Relaxed structures from a DFT study of these cases:
- an O vacancy with added H near the interface of amorphous Al2O3 on amorphous InGaZnO4
- an O vacancy near the interface of amorphous Al2O3 on amorphous InGaZnO4

They can include metastable forms and reference structures, such as a clean host or a free molecule. Learned potentials proposed many of the starting structures, and made any amorphous part.

A periodic cell (Al52Ga20HIn20O157Zn20, charge +2, net moment 1 μB), relaxed in HSE06:
270
Lattice="11 0 0 0 11 0 0 0 25.6374" pbc="T T T"
O 7.575 9.47 0.22
O 0.254 9.908 0.226
Ga 8.295 3.754 0.297
In 2.587 3.955 0.485
O 5.67 7.197 0.595
Zn 6.917 0.233 0.667
Zn 3.536 0.548 0.657
Ga 5.683 5.319 1.047
In 9.403 9.079 1.042
O 8.975 5.331 1.058
In 10.95 6.136 1.133
In 3.568 7.526 1.059
O 1.391 7.714 1.109
O 5.854 3.237 1.164
O 3.833 5.4 1.292
O 3.066 2.21 1.636
O 9.077 2.687 1.611
Zn 10.986 2.894 1.612
O 3.321 9.833 1.601
O 0.385 0.96 1.722
Zn 1.444 9.646 1.82
O 0.911 4.486 2.179
O 5.811 0.296 2.342
O 9.647 7.54 2.508
O 8.781 10.576 2.479
Ga 5.786 2.122 2.555
O 6.37 5.6 2.836
Zn 8.428 5.814 2.898
Ga 10.348 0.305 3.069
O 4.277 7.728 3.072
Ga 2.84 2.027 3.431
Zn 8.828 2.879 3.505
O 0.388 9.736 3.488
In 4.239 9.905 3.48
O 1.045 6.728 3.722
O 7.133 2.083 3.824
O 4.591 2.69 3.874
Zn 4.977 4.7 3.934
Ga 10.724 7.987 3.944
Ga 1.344 4.889 3.959
In 7.348 10.927 4.117
O 2.894 0.379 4.196
O 9.289 4.569 4.248
Zn 2.86 7.141 4.256
In 5.989 7.358 4.274
O 1.646 3.03 4.353
O 10.097 1.465 4.479
O 5.982 9.422 4.457
O 3.206 5.21 4.564
O 7.872 6.944 4.974
Zn 1.562 10.188 5.043
O 2.934 8.845 5.141
Ga 5.737 2.445 5.473
O 6.155 4.261 5.503
O 8.701 10.084 5.499
Zn 0.127 2.952 5.625
O 10.604 8.142 5.742
O 0.85 4.912 5.901
In 8.206 5.053 5.91
O 6.643 0.951 5.982
O 5.07 6.879 6.145
In 2.8 4.055 6.351
In 9.735 0.541 6.46
In 8.611 8.245 6.528
O 4.178 2.359 6.577
Zn 0.257 6.559 6.691
O 0.767 10.745 6.746
In 3.859 8.325 6.922
Zn 2.801 0.955 7.033
O 9.767 2.591 7.044
O 1.522 2.512 7.141
O 9.353 6.352 7.34
O 4.172 10.424 7.293
Zn 5.613 5.412 7.372
O 1.703 7.714 7.637
In 6.369 10.855 7.674
O 7.417 4.46 7.756
O 7.071 8.865 7.832
Ga 0.805 9.326 7.941
O 3.979 4.518 8.012
O 8.446 0.47 8.191
In 8.074 2.593 8.446
Ga 4.403 2.74 8.545
O 6.084 1.924 8.684
In 0.262 3.042 8.708
O 10.148 9.139 8.761
Zn 8.512 5.585 8.967
O 4.177 8.356 9.024
O 3.309 1.209 9.095
Ga 3.865 10.267 9.178
O 5.954 6.115 9.32
O 1.968 9.836 9.356
O 9.45 3.851 9.547
Zn 2.28 7.572 9.563
In 6.276 8.164 9.623
O 10.864 1.299 9.844
O 5.663 10.41 9.827
O 1.614 3.939 9.992
In 9.34 10.929 10.014
Zn 1.622 0.579 10.1
Ga 10.001 7.953 10.223
O 8.353 7.079 10.251
O 4.476 3.431 10.391
Ga 4.744 5.27 10.398
O 0.513 6.974 10.45
Zn 6.111 1.291 10.56
O 8.071 1.517 10.72
O 3.278 6.426 10.771
Ga 2.796 3.044 11.159
O 9.743 9.408 11.407
In 9.429 2.894 11.471
In 1.148 5.35 11.608
O 2.156 1.421 11.724
Zn 7.554 6.262 11.937
O 5.91 8.421 11.933
O 3.378 9.315 11.91
Ga 4.23 7.54 11.963
O 5.49 5.807 12.109
O 5.201 1.201 12.234
O 0.085 3.6 12.299
O 8.286 4.513 12.346
Zn 5.011 10.31 12.378
O 2.754 4.262 12.524
O 10.029 1.171 12.971
H 7.484 2.084 12.998
Ga 0.921 1.271 13.065
Ga 9.794 8.91 13.193
O 8.309 7.713 13.26
Ga 2.244 9.108 13.348
Zn 4.111 5.161 13.437
O 3.356 7.217 13.526
O 0.555 8.233 13.472
Ga 5.264 2.294 13.669
O 0.479 5.597 13.656
O 7.221 2.523 13.82
Ga 6.693 8.412 13.754
O 1.51 10.745 13.938
Al 8.077 4.137 14.011
O 6.245 10.16 14.027
Al 0.175 3.93 14.093
O 1.102 2.471 14.392
Al 0.622 6.936 14.701
O 9.553 9.859 14.73
O 9.527 3.605 14.834
In 9.497 0.942 14.969
O 7.455 5.483 14.971
O 3.122 9.189 15.064
O 5.774 7.575 15.226
Al 3.666 7.484 15.341
O 5.2 1.473 15.368
O 4.176 5.647 15.375
Al 6.161 10.972 15.586
O 2.008 6.724 15.721
O 10.216 7.179 15.712
Al 2.003 10.424 15.673
O 3.098 3.405 15.897
Al 5.861 5.719 15.857
O 7.795 0.394 16.147
Al 1.472 2.493 16.142
O 0.689 4.238 16.084
Al 2.453 5.031 16.147
Al 8.601 6.486 16.106
Al 9.903 8.909 16.235
O 2.319 0.976 16.352
O 8.204 8.244 16.37
O 0.556 9.63 16.392
O 10.621 1.833 16.543
Al 4.585 2.743 16.508
Al 9.876 3.531 16.706
O 5.821 4.054 16.671
O 5.553 9.767 16.741
Al 6.539 8.248 16.911
O 8.939 5.072 17.128
O 8.133 2.75 17.259
O 6.742 6.374 17.309
O 3.993 7.645 17.289
Al 7.328 4.248 17.603
O 2.789 10.129 17.704
Al 7.889 1.106 17.783
O 2.539 5.207 17.898
Al 4.261 9.296 17.859
O 4.317 1.943 18.011
O 1.577 2.569 18.09
Al 1.067 9.559 18.099
Al 2.664 1.021 18.2
Al 2.78 6.868 18.377
O 10.339 3.483 18.516
O 10.19 9.054 18.451
O 6.485 0.489 18.645
Al 10.906 1.755 18.648
O 1.397 7.913 18.57
O 9.345 0.745 18.706
Al 1.176 4.283 18.688
O 6.72 8.466 18.687
O 0.905 0.183 18.823
O 0.119 5.711 18.869
Al 7.217 6.757 19.13
Al 9.467 5.016 19.228
Al 10.715 7.395 19.249
O 7.482 4.717 19.296
O 8.956 6.807 19.266
Al 5.135 1.464 19.53
O 4.574 9.313 19.64
Al 9.498 10.246 19.623
Al 6.39 9.931 19.816
O 3.361 0.822 19.922
O 3.491 6.72 19.981
O 5.97 6.354 20.324
O 0.462 1.895 20.439
O 1.878 4.238 20.376
O 6.014 2.778 20.462
O 8.02 10.119 20.484
Al 0.985 0.179 20.715
Al 6.159 4.596 20.798
Al 4.881 7.731 20.77
O 2.042 9.718 20.815
O 5.611 0.32 20.901
O 9.77 4.702 20.947
O 0.103 7.449 20.977
O 10.459 10.335 21.049
Al 3.744 10.377 20.983
Al 2.963 5.459 21.091
O 6.239 8.75 21.442
Al 1.292 2.979 21.492
O 4.387 4.538 21.637
Al 6.627 1.646 21.83
Al 0.063 5.77 21.819
Al 1.646 8.162 21.764
O 3.635 8.317 21.984
Al 7.61 9.608 22.133
O 1.836 6.297 22.157
O 8.276 2.344 22.25
O 7.19 4.849 22.298
Al 8.875 4.199 22.404
O 1.003 0.448 22.513
O 2.683 2.443 22.507
O 0.439 3.979 22.635
O 3.867 10.932 22.758
Al 4.147 3.334 22.915
Al 10.607 10.229 22.856
O 7.02 0.099 23.004
O 9.073 9.069 22.98
O 5.607 2.355 23.127
O 9.787 5.936 23.083
Al 2.462 0.838 23.302
O 0.762 8.847 23.259
O 5.038 6.489 23.5
Al 4.154 7.954 23.62
Al 6.57 5.774 23.691
Al 5.364 10.866 23.723
Al 9.283 7.457 23.759
Al 8.708 1.721 23.868
O 10.001 0.528 24.161
O 9.315 3.544 24.199
O 7.581 7.171 24.177
O 5.378 9.155 24.224
Al 0.101 3.924 24.329
O 4.069 3.475 24.675
O 2.836 8.067 24.752
O 2.13 0.521 24.956
Al 5.721 2.649 25.02
Al 1.043 8.398 25.001
O 6.678 4.624 25.081
O 5.2 0.816 25.229
O 7.507 1.964 25.173
O 1.007 5.125 25.213
O 10.271 7.66 25.218
Al 6.559 8.233 25.173
O 0.572 2.563 25.33
Al 0.427 0.738 25.489

A periodic cell (Al52Ga20HIn20O157Zn20, charge +1), relaxed in HSE06:
270
Lattice="11 0 0 0 11 0 0 0 25.6374" pbc="T T T"
O 7.567 9.461 0.222
O 0.253 9.904 0.224
Ga 8.301 3.748 0.287
In 2.586 3.957 0.48
O 5.692 7.192 0.626
Zn 6.911 0.226 0.662
Zn 3.53 0.556 0.667
Ga 5.686 5.312 1.049
In 9.4 9.076 1.031
O 8.986 5.32 1.061
In 10.955 6.134 1.134
In 3.581 7.525 1.051
O 1.393 7.712 1.111
O 5.835 3.232 1.167
O 3.835 5.4 1.291
O 3.06 2.219 1.645
O 9.078 2.68 1.603
Zn 10.988 2.891 1.598
O 3.329 9.836 1.606
O 0.388 0.96 1.715
Zn 1.452 9.649 1.807
O 0.918 4.474 2.179
O 5.825 0.305 2.353
O 9.645 7.541 2.506
O 8.787 10.577 2.467
Ga 5.804 2.13 2.567
O 6.386 5.583 2.84
Zn 8.443 5.808 2.9
Ga 10.352 0.304 3.06
O 4.302 7.718 3.056
Ga 2.846 2.038 3.439
Zn 8.855 2.876 3.5
O 0.394 9.738 3.471
In 4.251 9.899 3.483
O 1.05 6.723 3.695
O 7.154 2.104 3.829
O 4.601 2.698 3.888
Zn 4.995 4.705 3.946
Ga 10.737 7.989 3.928
Ga 1.339 4.888 3.955
In 7.356 10.928 4.102
O 2.911 0.39 4.196
O 9.341 4.566 4.235
Zn 2.872 7.13 4.21
In 6.024 7.351 4.258
O 1.657 3.035 4.379
O 6.006 9.406 4.431
O 10.119 1.472 4.466
O 3.216 5.207 4.559
O 7.902 6.922 4.984
Zn 1.573 10.192 5.018
O 2.93 8.836 5.083
Ga 5.739 2.46 5.483
O 6.183 4.269 5.52
O 8.715 10.1 5.487
Zn 0.138 2.984 5.661
O 10.632 8.161 5.723
O 6.566 0.913 5.924
O 0.867 4.948 5.892
In 8.309 5.04 5.926
O 5.067 6.878 6.106
In 2.793 4.084 6.349
In 9.764 0.565 6.445
In 8.652 8.25 6.526
O 4.176 2.437 6.612
Zn 0.309 6.6 6.707
O 0.801 10.773 6.718
In 3.842 8.331 6.876
Zn 2.765 0.977 7.02
O 9.769 2.625 7.033
O 1.533 2.574 7.177
O 4.119 10.44 7.202
Zn 5.733 5.438 7.287
O 9.423 6.35 7.338
O 1.729 7.743 7.627
In 6.413 10.835 7.625
O 7.482 4.481 7.756
O 7.089 8.827 7.793
Ga 0.824 9.356 7.919
O 4.008 4.607 8.025
O 8.468 0.457 8.127
In 8.123 2.595 8.491
O 6.125 1.967 8.649
Ga 4.43 2.687 8.556
O 10.162 9.116 8.705
In 0.293 3.051 8.798
Zn 8.61 5.554 8.98
O 4.186 8.378 8.954
O 3.322 1.195 9.065
Ga 3.895 10.289 9.089
O 5.923 6.12 9.311
O 1.991 9.83 9.346
O 9.485 3.832 9.614
Zn 2.287 7.747 9.643
In 6.278 8.169 9.6
O 5.695 10.478 9.64
O 10.977 1.184 9.662
Ga 4.373 5.291 9.791
O 1.692 4.004 10.001
In 9.398 10.929 9.956
Zn 1.703 0.56 10.163
O 8.41 7.031 10.237
Ga 10.021 7.953 10.197
O 4.452 3.493 10.325
O 0.565 7.024 10.448
Zn 6.19 1.232 10.526
O 8.135 1.52 10.573
O 3.357 6.491 10.754
Ga 2.848 3.1 11.226
O 9.744 9.413 11.353
In 9.279 2.878 11.641
In 1.164 5.396 11.624
O 2.167 1.488 11.744
O 5.898 8.63 11.655
O 3.359 9.364 11.902
Zn 7.642 6.269 11.963
Ga 4.297 7.611 11.971
O 5.331 1.202 12.213
O 10.99 3.731 12.258
O 8.097 4.467 12.395
Zn 5.024 10.334 12.411
O 2.834 4.382 12.506
O 5.722 6.433 12.767
O 10.076 1.207 12.888
Ga 0.935 1.269 13.102
O 8.284 7.727 13.23
Ga 9.733 8.933 13.151
Zn 4.208 5.261 13.431
Ga 2.249 9.091 13.361
O 3.289 7.315 13.516
O 0.508 8.271 13.471
Ga 5.794 2.17 13.672
H 5.291 3.689 13.664
O 0.608 5.633 13.672
Ga 6.52 8.123 13.667
O 1.503 10.742 13.936
O 7.606 2.363 14.002
O 6.135 9.94 14.048
Al 0.175 3.994 14.051
Al 8.031 4.092 14.092
O 1.127 2.558 14.34
O 9.483 9.947 14.637
Al 0.626 6.981 14.708
In 9.229 1.073 14.837
O 9.584 3.828 14.848
O 7.428 5.472 15.048
O 3.066 9.194 15.122
O 5.251 1.411 15.312
O 4.115 5.657 15.397
Al 3.63 7.493 15.382
O 5.712 7.546 15.354
O 10.165 7.202 15.64
Al 6.113 10.848 15.573
Al 1.919 10.413 15.683
O 1.973 6.743 15.775
O 3.085 3.38 15.905
Al 5.809 5.712 15.898
Al 1.431 2.498 16.114
Al 8.593 6.47 16.114
Al 9.812 8.95 16.081
O 7.732 0.29 16.178
O 0.706 4.245 16.163
Al 2.455 5.021 16.153
O 2.251 0.967 16.338
O 10.546 1.857 16.425
Al 4.58 2.683 16.445
O 8.178 8.227 16.403
O 0.454 9.623 16.401
Al 9.883 3.556 16.689
O 5.778 4.029 16.68
O 5.503 9.746 16.807
Al 6.502 8.225 16.948
O 8.101 2.748 17.225
O 8.936 5.087 17.187
O 3.942 7.641 17.331
O 6.704 6.336 17.376
Al 7.298 4.251 17.601
O 2.709 10.125 17.721
Al 7.865 1.096 17.757
O 2.536 5.192 17.914
Al 4.181 9.291 17.873
O 4.298 1.878 17.96
O 1.532 2.54 18.092
Al 0.97 9.544 18.115
Al 2.622 1.009 18.18
Al 2.728 6.858 18.383
O 10.316 3.471 18.516
O 1.359 7.911 18.596
O 10.179 9.054 18.585
O 6.481 0.495 18.676
O 9.315 0.761 18.715
Al 10.878 1.755 18.675
Al 1.152 4.276 18.656
O 6.711 8.454 18.726
O 0.855 0.175 18.85
O 0.104 5.707 18.904
Al 9.446 5.004 19.227
Al 7.199 6.744 19.154
O 7.454 4.681 19.317
O 8.931 6.786 19.326
Al 10.68 7.397 19.291
Al 5.109 1.457 19.505
O 4.545 9.318 19.65
Al 9.471 10.274 19.659
Al 6.371 9.933 19.812
O 3.33 0.836 19.915
O 3.465 6.719 19.982
O 1.871 4.223 20.362
O 5.949 6.347 20.351
O 0.436 1.891 20.466
O 5.97 2.766 20.468
O 7.987 10.141 20.512
Al 0.96 0.174 20.735
Al 6.146 4.584 20.79
Al 4.855 7.733 20.755
O 5.567 0.314 20.908
O 2.033 9.724 20.853
O 9.756 4.679 20.956
O 0.084 7.44 21.018
Al 3.732 10.405 20.976
Al 2.946 5.449 21.079
O 10.423 10.364 21.095
Al 1.293 2.977 21.485
O 6.21 8.746 21.463
O 4.372 4.543 21.649
Al 6.595 1.634 21.821
Al 0.052 5.75 21.819
Al 1.642 8.147 21.774
O 3.616 8.273 21.998
Al 7.589 9.598 22.142
O 8.25 2.327 22.25
O 1.825 6.273 22.162
O 7.174 4.832 22.304
Al 8.854 4.174 22.396
O 0.988 0.444 22.544
O 2.68 2.433 22.51
O 0.444 3.971 22.636
O 3.852 10.916 22.772
Al 4.139 3.331 22.915
Al 10.593 10.222 22.876
O 7.002 0.092 23.017
O 9.054 9.059 22.996
O 5.595 2.349 23.135
O 9.785 5.912 23.101
Al 2.455 0.833 23.31
O 0.752 8.838 23.273
O 5.031 6.468 23.577
Al 4.149 7.935 23.623
Al 6.57 5.758 23.697
Al 5.349 10.849 23.729
Al 9.284 7.442 23.756
Al 8.681 1.7 23.863
O 9.979 0.517 24.181
O 9.305 3.524 24.195
O 7.582 7.154 24.181
O 5.368 9.14 24.237
Al 0.089 3.925 24.321
O 4.062 3.468 24.679
O 2.834 8.066 24.76
O 2.128 0.524 24.969
Al 5.71 2.637 25.022
Al 1.04 8.391 25.003
O 6.687 4.613 25.093
O 5.191 0.805 25.236
O 7.494 1.953 25.18
O 1 5.12 25.215
O 10.268 7.651 25.223
Al 6.557 8.216 25.172
O 0.565 2.563 25.323
Al 0.419 0.738 25.482

A periodic cell (Al52Ga20In20O158Zn20), relaxed in r2SCAN:
270
Lattice="11 0 0 0 11 0 0 0 25.6374" pbc="T T T"
O 7.594 9.485 0.189
O 0.298 9.921 0.212
Ga 8.297 3.777 0.303
In 2.576 3.947 0.474
O 5.689 7.169 0.59
Zn 3.6 0.529 0.708
Zn 7.048 0.27 0.761
In 9.424 9.1 1.037
Ga 5.691 5.292 1.058
O 8.965 5.356 1.067
In 3.583 7.518 1.081
O 1.401 7.723 1.121
O 5.872 3.242 1.156
In 10.951 6.156 1.171
O 3.837 5.385 1.293
O 3.104 2.208 1.631
O 9.089 2.684 1.583
Zn 10.986 2.909 1.628
O 3.325 9.814 1.611
O 0.402 0.986 1.72
Zn 1.448 9.639 1.847
O 0.944 4.484 2.133
O 5.785 0.305 2.341
O 8.72 10.678 2.357
O 9.596 7.574 2.523
Ga 5.741 2.139 2.558
O 6.384 5.566 2.835
Zn 8.427 5.844 2.935
Ga 10.301 0.341 3.031
O 4.279 7.698 3.081
Ga 2.804 2.05 3.423
O 0.312 9.751 3.45
Zn 8.799 2.92 3.476
In 4.219 9.889 3.523
O 0.971 6.738 3.659
O 7.114 2.13 3.797
O 4.55 2.73 3.872
Zn 4.95 4.741 3.947
Ga 1.278 4.899 3.937
Ga 10.66 8.006 3.986
In 7.313 10.946 4.098
O 2.869 0.404 4.196
O 9.364 4.578 4.219
Zn 2.805 7.137 4.211
O 1.574 3.033 4.317
In 6.021 7.336 4.285
O 10.042 1.505 4.425
O 3.154 5.221 4.532
O 5.982 9.399 4.466
O 7.922 6.909 4.99
Zn 1.512 10.213 4.981
O 2.863 8.843 5.08
O 8.711 10.065 5.411
Ga 5.68 2.471 5.469
O 6.141 4.274 5.512
Zn 0.037 3.004 5.588
O 10.635 8.181 5.798
O 6.501 0.914 5.894
O 0.79 4.946 5.856
In 8.292 4.994 5.95
O 5.02 6.843 6.108
In 2.72 4.1 6.339
In 9.682 0.593 6.4
O 4.077 2.413 6.551
In 8.6 8.267 6.59
Zn 0.233 6.542 6.746
O 0.743 10.801 6.673
Zn 2.639 0.96 6.913
In 3.777 8.272 6.893
O 9.633 2.703 6.968
O 1.418 2.567 7.098
O 4.079 10.412 7.181
Zn 5.664 5.422 7.296
O 9.363 6.33 7.388
O 1.678 7.672 7.606
In 6.266 10.844 7.62
O 7.375 4.486 7.792
O 6.979 8.86 7.842
Ga 0.695 9.276 7.755
O 3.942 4.557 8.05
O 8.349 0.473 8.066
In 8.008 2.594 8.474
Ga 4.287 2.657 8.5
O 5.982 1.902 8.594
O 10.022 9.068 8.586
In 0.174 3.093 8.7
O 3.135 1.193 8.973
Zn 8.496 5.553 9.018
O 4.076 8.364 9.019
Ga 3.702 10.28 9.03
O 1.811 9.821 9.234
O 5.819 6.113 9.29
O 9.396 3.852 9.617
Zn 2.152 7.728 9.613
O 10.747 1.296 9.742
In 6.213 8.133 9.653
Ga 4.329 5.226 9.848
O 5.422 10.493 9.837
In 9.228 10.889 9.893
Zn 1.471 0.557 10.021
O 1.621 3.936 9.957
Ga 9.947 7.953 10.123
O 4.389 3.393 10.343
O 8.325 7.044 10.291
O 0.45 6.98 10.416
Zn 6.015 1.395 10.517
O 7.962 1.507 10.563
O 3.12 6.36 10.709
Ga 2.745 3.007 11.177
O 9.835 9.427 11.297
In 9.324 2.745 11.543
In 1.026 5.32 11.549
O 2.148 1.339 11.643
O 3.057 9.19 11.742
Zn 4.637 10.322 11.767
Ga 4.077 7.517 11.881
O 5.677 8.594 11.903
Zn 8.029 6.237 12.103
O 5.102 1.12 12.193
O 0.032 3.574 12.246
O 5.174 5.901 12.21
O 8.259 4.376 12.438
O 2.604 4.203 12.557
O 10.101 1.071 12.817
Ga 0.945 1.199 13.023
O 6.29 6.31 13.074
Ga 9.803 9.036 13.1
O 8.339 7.888 13.248
Ga 2.184 9.03 13.375
Zn 3.801 5.229 13.477
O 3.251 7.282 13.525
O 0.474 8.229 13.57
Ga 6.561 8.333 13.623
Ga 6.083 1.138 13.676
O 0.366 5.593 13.679
O 7.616 2.093 13.823
O 1.549 10.711 13.931
Al 0.175 3.884 14.024
Al 8.004 3.824 14.063
O 6.361 10.27 14.192
O 1.101 2.418 14.355
O 9.579 10.014 14.616
In 9.361 1.106 14.836
O 9.585 3.472 14.826
Al 0.533 6.903 14.775
O 3.104 9.17 15.122
O 7.235 4.831 15.208
O 4.155 5.663 15.34
O 5.819 7.609 15.312
O 5.412 1.44 15.448
Al 3.628 7.479 15.375
O 1.983 6.675 15.725
Al 1.996 10.429 15.667
Al 5.859 5.7 15.803
O 3.133 3.368 15.855
Al 6.275 10.922 15.877
O 10.291 7.309 15.955
Al 1.502 2.448 16.108
O 0.728 4.197 16.086
Al 9.903 9.097 16.072
Al 2.468 4.984 16.151
O 7.938 0.296 16.306
O 2.378 0.953 16.353
O 0.53 9.731 16.45
Al 4.634 2.724 16.501
O 10.671 1.793 16.572
O 8.302 8.467 16.587
Al 9.953 3.493 16.674
Al 6.589 8.245 16.917
O 5.547 9.719 16.873
O 5.625 4.143 16.952
Al 8.911 6.78 16.959
O 9.087 5.034 17.122
O 8.158 2.759 17.222
O 6.924 6.395 17.25
O 3.998 7.588 17.312
Al 7.355 4.307 17.355
O 2.802 10.108 17.766
Al 7.976 1.142 17.851
O 2.563 5.161 17.905
Al 4.238 9.226 17.924
O 4.353 1.851 17.987
O 1.64 2.55 18.099
Al 1.075 9.564 18.148
Al 2.705 0.995 18.21
Al 2.813 6.808 18.393
O 10.404 3.454 18.526
Al 10.967 1.734 18.631
O 1.463 7.891 18.562
O 6.548 0.472 18.659
Al 1.218 4.241 18.706
O 6.69 8.383 18.742
O 10.326 9.086 18.685
O 9.39 0.791 18.824
O 0.958 0.197 18.869
O 0.165 5.695 18.927
O 9.002 6.84 18.864
Al 9.494 4.934 19.147
Al 7.193 6.672 19.113
O 7.531 4.753 19.195
Al 10.826 7.41 19.263
Al 5.177 1.444 19.519
O 4.586 9.287 19.693
Al 9.539 10.28 19.715
Al 6.416 9.895 19.825
O 3.393 0.827 19.962
O 3.529 6.692 19.998
O 1.918 4.217 20.395
O 6 6.317 20.354
O 0.492 1.908 20.465
O 6.073 2.751 20.452
O 8.04 10.056 20.509
Al 1.011 0.2 20.759
Al 6.193 4.553 20.77
Al 4.908 7.706 20.809
O 2.046 9.714 20.84
O 5.651 0.295 20.903
O 9.716 4.784 20.909
O 0.08 7.454 21.005
Al 3.762 10.374 21.009
Al 2.992 5.439 21.107
O 10.463 10.415 21.152
Al 1.322 2.973 21.519
O 6.259 8.71 21.499
O 4.421 4.509 21.621
Al 6.659 1.618 21.837
Al 0.057 5.772 21.809
Al 1.661 8.164 21.794
O 3.639 8.303 22.006
O 1.838 6.284 22.147
Al 7.632 9.584 22.17
O 8.315 2.326 22.252
O 7.211 4.826 22.284
Al 8.899 4.187 22.394
O 2.707 2.465 22.545
O 1.064 0.459 22.566
O 0.389 3.974 22.608
O 3.909 10.931 22.783
Al 4.188 3.337 22.925
Al 10.64 10.25 22.921
O 7.042 0.082 23.022
O 9.101 9.066 23.02
O 5.643 2.353 23.124
O 9.799 5.931 23.093
Al 2.522 0.856 23.348
O 0.789 8.846 23.279
O 5.042 6.456 23.457
Al 4.171 7.928 23.635
Al 6.584 5.758 23.674
Al 9.294 7.447 23.784
Al 5.398 10.841 23.771
Al 8.739 1.73 23.889
O 10.035 0.546 24.195
O 9.326 3.549 24.205
O 7.585 7.16 24.172
O 5.386 9.126 24.246
Al 0.105 3.959 24.329
O 4.098 3.479 24.679
O 2.851 8.038 24.756
O 2.188 0.542 24.999
Al 5.743 2.632 25.027
Al 1.067 8.388 25.019
O 6.696 4.61 25.058
O 5.229 0.815 25.247
O 7.528 1.953 25.179
O 1.007 5.179 25.183
O 10.288 7.66 25.231
Al 6.582 8.226 25.196
O 0.621 2.596 25.321
Al 0.479 0.76 25.509
